Relaxed structures from a DFT study of Bi on Si's site at the double Shockley stacking fault (6,2) on (0001) in SiC (P63mc); 4H polytype

They can include metastable forms, forms that only their symmetry keeps from distorting, and reference structures, such as a clean host or a free molecule. Many lattices were held, and may come from another functional. Learned potentials proposed many of the starting structures, and made any amorphous part.

A periodic cell with the fault and a point defect at one site (1 Bi, 144 C and 143 Si atoms, charge +1), relaxed in r2SCAN:
288
Lattice="9.2277 -5.3276 0 0 10.6552 0 -1.538 0.8879 30.1994" pbc="T T T"
Si 4.614 -2.665 0.008
Si 7.69 -2.664 0.008
Si 0 -0.001 0.008
Si 3.076 -0.001 0.008
Si 6.152 -0.001 0.008
Si 1.538 2.663 0.008
Si 4.614 2.663 0.008
Si 7.69 2.663 0.008
Si 0 5.327 0.008
Si 3.076 5.327 0.008
Si 6.152 5.327 0.008
Si 1.538 7.991 0.008
C 4.615 -2.665 1.893
C 7.69 -2.665 1.893
C 0.001 -0.001 1.893
C 3.077 -0.001 1.893
C 6.152 -0.001 1.893
C 1.538 2.663 1.893
C 4.614 2.663 1.893
C 7.69 2.663 1.893
C 0.001 5.327 1.893
C 3.076 5.327 1.893
C 6.152 5.327 1.893
C 1.539 7.991 1.893
Si 7.69 -4.441 2.52
Si 3.077 -1.777 2.52
Si 6.152 -1.777 2.52
Si 1.539 0.887 2.52
Si 4.614 0.887 2.52
Si 7.69 0.887 2.52
Si 0.001 3.551 2.52
Si 3.076 3.551 2.52
Si 6.152 3.551 2.52
Si 1.538 6.215 2.52
Si 4.614 6.215 2.52
Si 0.001 8.879 2.52
C 7.69 -4.441 4.413
C 3.077 -1.777 4.413
C 6.153 -1.777 4.413
C 1.539 0.887 4.413
C 4.615 0.887 4.413
C 7.691 0.887 4.413
C 0.001 3.551 4.413
C 3.077 3.551 4.413
C 6.152 3.551 4.413
C 1.539 6.215 4.413
C 4.614 6.215 4.413
C 0.001 8.878 4.413
Si 4.614 -2.665 5.031
Si 7.69 -2.665 5.031
Si 0.001 -0.001 5.031
Si 3.077 -0.001 5.031
Si 6.153 0 5.03
Si 1.539 2.663 5.031
Si 4.615 2.663 5.03
Si 7.69 2.663 5.03
Si 0.001 5.327 5.031
Si 3.076 5.327 5.031
Si 6.152 5.327 5.031
Si 1.539 7.991 5.03
C 7.69 -2.664 6.92
C 0 0 6.92
C 3.077 -0.001 6.92
C 6.153 0 6.919
C 1.538 2.663 6.92
C 4.614 2.662 6.919
C 7.689 2.664 6.919
C 0 5.329 6.92
C 3.075 5.328 6.919
C 6.151 5.327 6.92
C 1.539 7.992 6.919
C 4.614 7.99 6.919
Si 6.152 -3.552 7.543
Si 1.538 -0.888 7.543
Si 4.617 -0.89 7.541
Si 7.69 -0.888 7.543
Si 0 1.775 7.543
Si 3.076 1.775 7.543
Si 6.152 1.776 7.545
Si 1.538 4.44 7.543
Si 4.61 4.437 7.541
Si 7.689 4.439 7.543
Si 0 7.107 7.541
Si 3.076 7.103 7.545
C 1.54 -0.887 9.44
C 4.622 -0.893 9.435
C 7.692 -0.887 9.44
C 0 1.776 9.442
C 3.076 1.773 9.44
C 6.152 1.776 9.444
C 1.536 4.44 9.44
C 4.605 4.435 9.435
C 7.688 4.441 9.44
C 0 7.113 9.435
C 3.076 7.103 9.444
C 6.152 7.101 9.44
Si 3.088 -0.007 10.043
Si 0 5.341 10.043
Si 6.14 5.32 10.043
Si 7.689 -2.664 10.054
Si 0 -0.001 10.054
Si 6.155 -0.001 10.059
Si 1.539 2.664 10.054
Si 4.611 2.661 10.059
Si 7.689 2.667 10.059
Si 3.073 5.326 10.059
Si 1.539 7.994 10.059
Si 4.617 7.989 10.059
C 3.102 -0.016 11.927
C 6.126 5.312 11.927
C 0.001 5.358 11.927
C 7.692 -2.666 11.957
C 0 0.002 11.957
C 6.16 -0.003 11.954
C 1.536 2.662 11.957
C 4.608 2.658 11.954
C 7.688 2.671 11.954
C 3.068 5.325 11.954
C 1.541 7.999 11.955
C 4.62 7.985 11.954
Si 1.576 0.866 12.519
Si 0.001 3.595 12.519
Si 7.652 6.193 12.519
Si 6.152 -1.776 12.579
Si 4.626 0.882 12.574
Si 7.689 0.9 12.575
Si 6.142 3.544 12.575
Si 3.076 3.551 12.579
Si 1.54 6.227 12.575
Si 4.603 6.21 12.575
Si 0 8.879 12.579
Si 3.086 8.872 12.575
C 1.743 0.769 14.391
C 0.001 3.788 14.39
C 7.486 6.096 14.391
C 6.161 -1.782 14.476
C 4.649 0.874 14.471
C 7.685 0.923 14.472
C 3.068 3.546 14.477
C 6.124 3.528 14.472
C 4.581 6.201 14.472
C 1.545 6.251 14.472
C 0.001 8.888 14.477
C 3.105 8.856 14.472
Si 4.623 -0.893 15.109
Si 7.656 -0.825 15.107
Bi 0 1.776 15.109
Si 3.149 1.773 15.107
Si 6.153 1.775 15.108
Si 4.607 4.434 15.11
Si 7.653 4.378 15.108
Si 1.573 4.503 15.108
Si 0.001 7.112 15.11
Si 3.077 7.103 15.108
Si 6.081 7.101 15.107
Si 1.577 9.706 15.108
C 6.154 -3.553 16.996
C 1.538 -0.888 16.997
C 4.615 -0.889 16.997
C 7.691 -0.89 16.996
C 3.076 1.775 16.996
C 6.153 1.775 16.997
C 1.539 4.438 16.997
C 4.615 4.439 16.997
C 7.692 4.44 16.997
C 0.001 7.103 16.997
C 3.077 7.103 16.998
C 0.001 1.775 17.252
Si 4.61 -2.662 17.636
Si 3.079 -0.002 17.635
Si 6.148 0.002 17.636
Si 4.62 2.666 17.636
Si 7.691 2.657 17.636
Si 0.001 5.329 17.635
Si 3.082 5.33 17.636
Si 6.151 5.325 17.635
Si 1.539 7.985 17.636
Si 7.652 -2.642 17.694
Si 1.577 2.685 17.694
Si 0.001 10.61 17.694
C 4.613 -2.663 19.518
C 3.075 0 19.517
C 6.15 -0.001 19.518
C 4.616 2.665 19.518
C 7.692 2.661 19.518
C 0.001 5.326 19.517
C 3.079 5.327 19.518
C 6.154 5.328 19.517
C 1.538 7.989 19.518
C 7.675 -2.656 19.555
C 1.554 2.672 19.555
C 0.001 10.637 19.555
Si 6.14 -1.769 20.169
Si 1.543 0.885 20.165
Si 4.614 0.889 20.151
Si 7.689 0.886 20.151
Si 0 3.556 20.165
Si 3.088 3.558 20.169
Si 6.155 3.551 20.151
Si 1.54 6.213 20.151
Si 4.615 6.217 20.151
Si 7.686 6.212 20.166
Si 0.001 8.865 20.169
Si 3.075 8.879 20.151
C 3.074 -1.775 22.031
C 6.145 -1.772 22.042
C 1.539 0.887 22.04
C 4.612 0.889 22.031
C 7.689 0.886 22.031
C 0 3.553 22.04
C 3.082 3.555 22.042
C 6.153 3.552 22.031
C 1.538 6.214 22.031
C 4.614 6.216 22.031
C 7.688 6.215 22.04
C 0 8.872 22.042
Si 6.149 -3.55 22.672
Si 4.609 -0.886 22.672
Si 7.687 -0.887 22.672
Si 0 1.776 22.673
Si 3.077 1.777 22.672
Si 6.151 1.776 22.667
Si 1.54 4.441 22.672
Si 4.618 4.442 22.672
Si 7.69 4.437 22.672
Si 0 7.099 22.672
Si 3.075 7.104 22.667
Si 1.537 9.765 22.672
C 6.15 -3.551 24.557
C 4.611 -0.887 24.557
C 7.688 -0.888 24.557
C -0.001 1.776 24.557
C 3.076 1.777 24.557
C 6.151 1.776 24.554
C 1.538 4.44 24.557
C 4.615 4.441 24.557
C 7.689 4.439 24.557
C -0.001 7.101 24.557
C 3.075 7.104 24.554
C 1.537 9.766 24.557
Si 7.689 -4.44 25.183
Si 3.075 -1.776 25.184
Si 6.15 -1.775 25.183
Si 1.538 0.888 25.183
Si 4.613 0.889 25.184
Si 7.689 0.887 25.184
Si -0.001 3.552 25.183
Si 3.076 3.552 25.183
Si 6.152 3.551 25.184
Si 1.538 6.215 25.184
Si 4.613 6.216 25.184
Si -0.001 8.878 25.183
C 7.689 -4.44 27.064
C 3.075 -1.776 27.064
C 6.151 -1.776 27.064
C 1.538 0.887 27.064
C 4.614 0.888 27.064
C 7.689 0.888 27.064
C 0 3.552 27.064
C 3.076 3.552 27.064
C 6.151 3.551 27.064
C 1.538 6.215 27.064
C 4.613 6.216 27.065
C 0 8.879 27.064
Si 4.613 -2.664 27.696
Si 7.689 -2.664 27.695
Si 0 0 27.696
Si 3.076 0 27.696
Si 6.151 0 27.696
Si 1.538 2.664 27.696
Si 4.614 2.664 27.696
Si 7.689 2.663 27.696
Si -0.001 5.327 27.696
Si 3.075 5.327 27.696
Si 6.151 5.327 27.696
Si 1.538 7.991 27.696
C 4.614 -2.664 29.585
C 7.69 -2.664 29.585
C 0 -0.001 29.585
C 3.076 -0.001 29.585
C 6.152 -0.001 29.585
C 1.538 2.663 29.585
C 4.614 2.663 29.585
C 7.69 2.663 29.585
C 0 5.327 29.585
C 3.076 5.327 29.585
C 6.152 5.327 29.585
C 1.538 7.991 29.585

A periodic cell with the fault and a point defect at one site (1 Bi, 144 C and 143 Si atoms, charge +1), relaxed in r2SCAN:
288
Lattice="9.2277 -5.3276 0 0 10.6552 0 -1.538 0.8879 30.1994" pbc="T T T"
Si 4.614 -2.664 0.014
Si 7.69 -2.664 0.014
Si 0 0 0.013
Si 3.076 0 0.013
Si 6.152 0 0.014
Si 1.538 2.664 0.013
Si 4.614 2.664 0.013
Si 7.69 2.664 0.014
Si 0 5.328 0.014
Si 3.076 5.327 0.014
Si 6.152 5.327 0.014
Si 1.538 7.991 0.014
C 4.615 -2.665 1.896
C 7.691 -2.665 1.896
C 0.001 -0.001 1.896
C 3.077 -0.001 1.896
C 6.153 -0.001 1.896
C 1.539 2.663 1.896
C 4.615 2.663 1.896
C 7.691 2.663 1.896
C 0.001 5.327 1.896
C 3.077 5.327 1.896
C 6.153 5.327 1.896
C 1.539 7.991 1.896
Si 7.691 -4.441 2.526
Si 3.077 -1.777 2.526
Si 6.153 -1.777 2.526
Si 1.539 0.887 2.525
Si 4.615 0.887 2.525
Si 7.691 0.887 2.526
Si 0.001 3.551 2.525
Si 3.077 3.551 2.525
Si 6.153 3.551 2.526
Si 1.539 6.215 2.526
Si 4.615 6.215 2.526
Si 0.001 8.878 2.526
C 7.691 -4.441 4.416
C 3.077 -1.777 4.416
C 6.153 -1.777 4.416
C 1.539 0.887 4.416
C 4.615 0.887 4.416
C 7.691 0.887 4.416
C 0.001 3.551 4.416
C 3.077 3.551 4.416
C 6.153 3.551 4.416
C 1.539 6.214 4.416
C 4.615 6.214 4.416
C 0.001 8.878 4.416
Si 4.615 -2.665 5.037
Si 7.691 -2.665 5.036
Si 0.001 -0.001 5.036
Si 3.077 -0.001 5.036
Si 6.153 -0.001 5.036
Si 1.539 2.663 5.036
Si 4.615 2.663 5.036
Si 7.691 2.663 5.037
Si 0.001 5.327 5.036
Si 3.077 5.327 5.036
Si 6.153 5.326 5.037
Si 1.539 7.99 5.036
C 4.614 -2.665 6.923
C 7.69 -2.665 6.922
C 0 -0.001 6.922
C 3.077 -0.001 6.923
C 6.153 -0.001 6.923
C 1.539 2.663 6.923
C 4.615 2.663 6.922
C 7.69 2.663 6.923
C 0.001 5.327 6.922
C 3.076 5.327 6.922
C 6.152 5.327 6.923
C 1.539 7.991 6.923
Si 6.152 -3.553 7.549
Si 1.539 -0.888 7.547
Si 4.615 -0.889 7.549
Si 7.691 -0.889 7.547
Si 0.001 1.775 7.548
Si 3.077 1.775 7.548
Si 6.153 1.775 7.549
Si 1.539 4.439 7.548
Si 4.614 4.438 7.547
Si 7.69 4.439 7.549
Si 0.001 7.103 7.549
Si 3.077 7.103 7.549
C 1.539 -0.887 9.441
C 4.615 -0.889 9.444
C 7.692 -0.89 9.441
C 0.001 1.775 9.443
C 3.077 1.775 9.443
C 6.153 1.775 9.444
C 1.539 4.439 9.443
C 4.613 4.438 9.441
C 7.69 4.439 9.444
C 0.001 7.103 9.444
C 3.076 7.103 9.445
C 6.152 7.102 9.445
Si 4.615 -2.665 10.063
Si 7.691 -2.665 10.059
Si 0.001 -0.001 10.059
Si 3.077 -0.001 10.059
Si 6.156 -0.003 10.057
Si 1.539 2.663 10.059
Si 4.615 2.663 10.059
Si 7.691 2.663 10.063
Si 0.001 5.326 10.059
Si 3.077 5.326 10.059
Si 6.149 5.325 10.058
Si 1.539 7.994 10.058
C 6.161 -0.006 11.946
C 6.144 5.322 11.947
C 1.539 8 11.947
C 4.615 -2.665 11.957
C 7.691 -2.667 11.952
C 0 0 11.952
C 3.079 0 11.952
C 1.539 2.663 11.953
C 4.615 2.661 11.952
C 7.691 2.663 11.956
C 0.003 5.327 11.952
C 3.075 5.327 11.952
Si 3.078 -1.774 12.573
Si 6.156 -1.779 12.573
Si 1.539 0.886 12.568
Si 4.627 0.88 12.557
Si 7.694 0.886 12.573
Si 6.151 3.548 12.573
Si 0.001 3.551 12.567
Si 3.077 3.551 12.568
Si 1.539 6.228 12.557
Si 4.612 6.214 12.573
Si 7.679 6.207 12.557
Si 0 8.881 12.573
C 4.642 0.872 14.442
C 1.539 6.245 14.442
C 7.665 6.199 14.442
C 3.079 -1.769 14.47
C 6.159 -1.783 14.469
C 1.54 0.889 14.472
C 7.699 0.885 14.469
C 0.003 3.549 14.472
C 3.075 3.55 14.472
C 6.147 3.545 14.469
C 4.607 6.213 14.469
C -0.001 8.886 14.469
Si -0.036 1.753 15.033
Si 3.115 1.753 15.033
Si 1.539 4.482 15.034
Si 1.539 -0.889 15.093
Si 4.625 -0.896 15.089
Si 7.691 -0.889 15.093
Si 6.164 1.77 15.089
Si 4.615 4.439 15.093
Si 7.681 4.431 15.089
Si 0 7.114 15.089
Si 3.078 7.115 15.089
Si 6.142 7.098 15.089
C -0.204 1.657 16.904
C 3.282 1.657 16.904
C 1.539 4.676 16.904
C 1.539 -0.879 16.991
C 4.643 -0.911 16.986
C 7.699 -0.894 16.991
C 6.187 1.762 16.986
C 4.606 4.434 16.991
C 7.662 4.416 16.986
C -0.005 7.138 16.986
C 3.082 7.139 16.986
C 6.119 7.089 16.986
Si 4.615 -2.665 17.622
Si 7.619 -2.667 17.622
Si 3.115 -0.062 17.622
Si 6.161 -0.005 17.624
Bi 1.539 2.663 17.622
Si 4.687 2.661 17.622
Si 7.691 2.663 17.622
Si 6.145 5.322 17.624
Si -0.033 5.39 17.622
Si 3.111 5.391 17.622
Si 1.538 8 17.624
Si -0.037 10.593 17.622
C 4.614 -2.664 19.511
C 7.691 -2.665 19.51
C 0.001 0.001 19.51
C 3.076 0.001 19.51
C 6.152 -0.001 19.511
C 4.613 2.664 19.51
C 7.69 2.663 19.511
C 0.001 5.326 19.51
C 3.075 5.326 19.51
C 6.152 5.327 19.511
C 1.538 7.991 19.511
C 1.538 2.663 19.765
Si 6.147 -1.774 20.15
Si 4.617 0.886 20.149
Si 7.685 0.89 20.15
Si 6.157 3.554 20.149
Si 1.538 6.218 20.149
Si 4.619 6.218 20.149
Si 7.687 6.214 20.149
Si 0 8.873 20.15
Si 3.076 8.874 20.15
Si 1.538 0.844 20.207
Si -0.038 3.573 20.207
Si 3.114 3.574 20.207
C 7.69 -4.439 22.03
C 6.15 -1.774 22.031
C 4.612 0.889 22.03
C 7.687 0.888 22.031
C 6.152 3.554 22.03
C 1.537 6.215 22.03
C 4.615 6.216 22.031
C 0 8.878 22.031
C 3.075 8.878 22.031
C 1.538 0.871 22.067
C -0.015 3.56 22.067
C 3.09 3.561 22.067
Si 6.152 -3.55 22.669
Si 4.611 -0.888 22.669
Si 7.678 -0.881 22.687
Si -0.005 1.773 22.683
Si 3.08 1.774 22.683
Si 6.151 1.778 22.669
Si 1.537 4.445 22.683
Si 4.625 4.447 22.687
Si 7.691 4.439 22.669
Si -0.002 7.102 22.669
Si 3.077 7.103 22.669
Si 1.537 9.754 22.687
C 6.152 -3.55 24.556
C 4.612 -0.887 24.556
C 7.683 -0.884 24.566
C -0.002 1.776 24.564
C 3.076 1.776 24.563
C 6.15 1.778 24.555
C 1.537 4.441 24.564
C 4.619 4.443 24.566
C 7.691 4.44 24.556
C -0.002 7.103 24.556
C 3.076 7.103 24.556
C 1.537 9.761 24.566
Si 6.148 -1.775 25.189
Si 1.537 0.886 25.19
Si 4.614 0.888 25.188
Si 7.687 0.89 25.189
Si -0.003 3.553 25.19
Si 3.077 3.554 25.19
Si 6.154 3.553 25.189
Si 1.537 6.217 25.188
Si 4.615 6.218 25.189
Si 7.688 6.215 25.188
Si -0.002 8.877 25.189
Si 3.076 8.877 25.189
C 7.689 -4.44 27.067
C 3.077 -1.777 27.068
C 6.15 -1.776 27.068
C 1.538 0.887 27.068
C 4.614 0.888 27.067
C 7.689 0.889 27.068
C -0.001 3.552 27.068
C 3.076 3.552 27.068
C 6.153 3.552 27.068
C 1.538 6.216 27.067
C 4.614 6.217 27.068
C -0.001 8.879 27.068
Si 4.614 -2.664 27.703
Si 7.689 -2.664 27.701
Si -0.001 0 27.701
Si 3.076 0 27.701
Si 6.152 0 27.701
Si 1.538 2.664 27.701
Si 4.614 2.664 27.701
Si 7.69 2.664 27.703
Si 0 5.329 27.701
Si 3.076 5.328 27.701
Si 6.151 5.328 27.701
Si 1.538 7.992 27.701
C 4.614 -2.664 29.589
C 7.69 -2.664 29.588
C 0 0 29.588
C 3.076 0 29.588
C 6.152 0 29.588
C 1.538 2.664 29.588
C 4.614 2.663 29.588
C 7.69 2.664 29.589
C 0 5.328 29.588
C 3.076 5.328 29.588
C 6.152 5.327 29.588
C 1.538 7.991 29.588

A periodic cell with the fault and a point defect at one site (1 Bi, 144 C and 143 Si atoms, charge +1), relaxed in r2SCAN:
288
Lattice="9.2277 -5.3276 0 0 10.6552 0 -1.538 0.8879 30.1994" pbc="T T T"
Si 4.614 -2.664 0.002
Si 7.69 -2.664 0.002
Si 0 0 0.003
Si 3.076 0 0.003
Si 6.152 0 0.002
Si 1.538 2.663 0.003
Si 4.614 2.663 0.002
Si 7.69 2.664 0.002
Si 0 5.327 0.002
Si 3.076 5.327 0.002
Si 6.152 5.327 0.002
Si 1.538 7.991 0.002
C 4.614 -2.664 1.889
C 7.69 -2.665 1.89
C 0.001 -0.001 1.89
C 3.076 -0.001 1.89
C 6.152 -0.001 1.889
C 1.538 2.663 1.89
C 4.614 2.663 1.89
C 7.69 2.664 1.889
C 0.001 5.327 1.889
C 3.076 5.327 1.889
C 6.152 5.327 1.889
C 1.538 7.991 1.889
Si 7.69 -4.44 2.515
Si 3.076 -1.776 2.515
Si 6.152 -1.777 2.514
Si 1.538 0.887 2.516
Si 4.614 0.887 2.515
Si 7.69 0.887 2.512
Si 0 3.551 2.515
Si 3.076 3.551 2.515
Si 6.152 3.551 2.514
Si 1.538 6.215 2.515
Si 4.614 6.215 2.512
Si 0 8.879 2.515
C 7.689 -4.44 4.411
C 3.076 -1.776 4.411
C 6.152 -1.777 4.409
C 1.538 0.888 4.413
C 4.614 0.887 4.411
C 7.689 0.888 4.405
C 0 3.552 4.411
C 3.076 3.552 4.411
C 6.151 3.551 4.409
C 1.538 6.216 4.409
C 4.613 6.215 4.405
C -0.001 8.879 4.411
Si 7.69 -2.664 5.027
Si 3.076 -0.001 5.027
Si 6.154 0 5.023
Si 1.538 2.665 5.027
Si 4.613 2.663 5.027
Si 7.688 2.661 5.023
Si -0.002 5.33 5.023
Si 3.077 5.33 5.023
Si 6.149 5.328 5.023
Si 1.537 7.992 5.027
Si 4.615 7.989 5.023
Si -0.001 10.655 5.027
C 7.689 -2.664 6.919
C 3.078 -0.002 6.921
C 6.156 0 6.912
C 1.537 2.668 6.921
C 4.612 2.664 6.919
C 7.686 2.659 6.912
C -0.004 5.333 6.912
C 3.077 5.332 6.912
C 6.145 5.328 6.912
C 1.537 7.992 6.919
C 4.616 7.987 6.912
C -0.004 10.653 6.921
Si 4.626 -0.895 7.527
Si 7.692 -0.888 7.542
Si -0.002 1.777 7.539
Si 3.076 1.777 7.539
Si 6.149 1.773 7.542
Si 4.609 4.44 7.541
Si 7.676 4.432 7.527
Si 1.537 4.455 7.527
Si -0.003 7.106 7.541
Si 3.077 7.106 7.541
Si 6.152 7.1 7.541
Si 1.537 9.766 7.539
C 1.537 -0.886 9.447
C 4.64 -0.904 9.416
C 7.698 -0.889 9.442
C 0.001 1.775 9.447
C 3.073 1.775 9.447
C 6.146 1.769 9.442
C 4.604 4.438 9.442
C 7.662 4.424 9.416
C 1.537 4.471 9.416
C -0.004 7.112 9.442
C 3.078 7.111 9.442
C 6.156 7.096 9.442
Si 3.113 -0.022 10.004
Si 1.537 2.707 10.004
Si -0.039 10.633 10.004
Si 7.689 -2.664 10.064
Si 6.163 -0.006 10.061
Si 4.613 2.664 10.064
Si 7.679 2.656 10.061
Si -0.002 5.34 10.061
Si 3.076 5.34 10.061
Si 6.14 5.322 10.061
Si 1.537 7.991 10.064
Si 4.624 7.984 10.061
C 3.28 -0.118 11.875
C 1.538 2.9 11.875
C -0.205 10.537 11.875
C 7.697 -2.669 11.961
C 6.185 -0.013 11.957
C 7.661 2.641 11.957
C 4.605 2.659 11.961
C 6.117 5.314 11.957
C -0.006 5.363 11.957
C 3.081 5.363 11.957
C 1.537 8 11.961
C 4.642 7.969 11.957
Si 6.159 -1.781 12.595
Bi 1.537 0.888 12.595
Si 4.685 0.885 12.593
Si 7.689 0.887 12.593
Si 6.144 3.547 12.595
Si -0.034 3.614 12.593
Si 3.11 3.615 12.593
Si 1.537 6.224 12.595
Si 4.613 6.215 12.593
Si 7.618 6.213 12.593
Si -0.038 8.818 12.593
Si 3.113 8.818 12.592
C 7.691 -4.44 14.482
C 3.075 -1.776 14.482
C 6.152 -1.776 14.482
C 4.613 0.887 14.482
C 7.69 0.887 14.483
C 0.001 3.55 14.482
C 3.075 3.55 14.482
C 6.152 3.551 14.482
C 1.538 6.215 14.482
C 4.614 6.215 14.483
C 0 8.88 14.482
C 1.538 0.887 14.737
Si 6.147 -3.55 15.121
Si 4.616 -0.89 15.12
Si 7.685 -0.886 15.122
Si 6.157 1.778 15.122
Si 1.538 4.442 15.121
Si 4.619 4.442 15.122
Si 7.687 4.438 15.121
Si 0 7.097 15.121
Si 3.076 7.097 15.121
Si -0.038 1.797 15.18
Si 3.114 1.797 15.18
Si 1.538 9.722 15.179
C 6.152 -3.551 17.004
C 4.614 -0.888 17.002
C 7.688 -0.889 17.004
C -0.014 1.783 17.04
C 3.092 1.783 17.04
C 6.154 1.777 17.004
C 1.539 4.437 17.002
C 4.617 4.439 17.004
C 7.692 4.439 17.002
C 0.002 7.101 17.004
C 3.076 7.101 17.004
C 1.539 9.749 17.04
Si 6.152 0.001 17.637
Si 7.693 2.663 17.637
Si 0 5.325 17.637
Si 3.078 5.325 17.637
Si 6.154 5.329 17.637
Si 4.613 7.99 17.637
Si 7.679 -2.658 17.655
Si 3.082 -0.004 17.651
Si 1.539 2.668 17.651
Si 4.627 2.67 17.655
Si 1.539 7.976 17.655
Si -0.004 10.651 17.651
C 4.613 -2.664 19.518
C 7.684 -2.661 19.529
C 3.078 -0.002 19.527
C 6.152 0 19.518
C 1.539 2.664 19.526
C 4.621 2.666 19.529
C 7.692 2.663 19.518
C 0.001 5.325 19.518
C 3.077 5.325 19.518
C 6.154 5.328 19.518
C 1.539 7.983 19.529
C -0.001 10.654 19.527
Si 7.69 0.887 20.148
Si 4.614 6.215 20.148
Si 7.689 -4.439 20.154
Si 6.149 -1.774 20.154
Si 1.539 0.887 20.154
Si 4.616 0.888 20.154
Si -0.001 3.552 20.154
Si 3.078 3.552 20.154
Si 6.156 3.553 20.154
Si 1.539 6.21 20.154
Si 0.001 8.876 20.154
Si 3.076 8.876 20.154
C 7.689 -4.439 22.033
C 6.149 -1.775 22.033
C 1.538 0.888 22.033
C 4.614 0.888 22.033
C 7.689 0.888 22.029
C -0.001 3.552 22.032
C 3.076 3.552 22.033
C 6.154 3.553 22.033
C 1.538 6.212 22.033
C 4.614 6.215 22.029
C 0 8.878 22.033
C 3.076 8.878 22.033
Si 6.15 -3.551 22.665
Si 4.613 -0.888 22.666
Si 7.688 -0.888 22.665
Si -0.001 1.776 22.665
Si 3.076 1.776 22.665
Si 6.152 1.776 22.665
Si 1.537 4.438 22.666
Si 4.614 4.44 22.665
Si 7.69 4.44 22.666
Si 0 7.102 22.665
Si 3.075 7.102 22.665
Si 1.537 9.766 22.665
C 6.151 -3.552 24.552
C 1.538 -0.888 24.553
C 4.613 -0.888 24.553
C 7.689 -0.888 24.552
C -0.001 1.776 24.553
C 3.076 1.776 24.553
C 6.152 1.776 24.552
C 1.537 4.439 24.553
C 4.614 4.44 24.552
C 7.69 4.44 24.553
C -0.001 7.103 24.552
C 3.075 7.103 24.552
Si 7.689 -4.44 25.177
Si 3.076 -1.776 25.177
Si 6.151 -1.776 25.177
Si 1.538 0.888 25.177
Si 4.614 0.888 25.178
Si 7.689 0.888 25.177
Si -0.001 3.552 25.177
Si 3.076 3.552 25.177
Si 6.152 3.552 25.177
Si 1.538 6.215 25.177
Si 4.614 6.215 25.177
Si 0 8.879 25.177
C 7.69 -4.44 27.06
C 3.076 -1.776 27.061
C 6.152 -1.776 27.061
C 1.538 0.888 27.06
C 4.614 0.888 27.061
C 7.69 0.888 27.06
C 0 3.551 27.06
C 3.076 3.552 27.06
C 6.152 3.552 27.06
C 1.538 6.215 27.06
C 4.614 6.215 27.06
C 0 8.879 27.06
Si 4.614 -2.664 27.69
Si 7.69 -2.664 27.69
Si 0 0 27.69
Si 3.075 0 27.69
Si 6.152 0 27.69
Si 1.538 2.664 27.69
Si 4.614 2.664 27.69
Si 7.69 2.664 27.69
Si 0 5.327 27.69
Si 3.076 5.327 27.69
Si 6.152 5.328 27.69
Si 1.538 7.991 27.69
C 4.614 -2.664 29.581
C 7.69 -2.664 29.581
C 0 0 29.582
C 3.076 0 29.581
C 6.152 -0.001 29.581
C 1.538 2.663 29.581
C 4.614 2.664 29.581
C 7.69 2.663 29.581
C 0 5.327 29.581
C 3.076 5.327 29.581
C 6.152 5.327 29.581
C 1.538 7.991 29.581
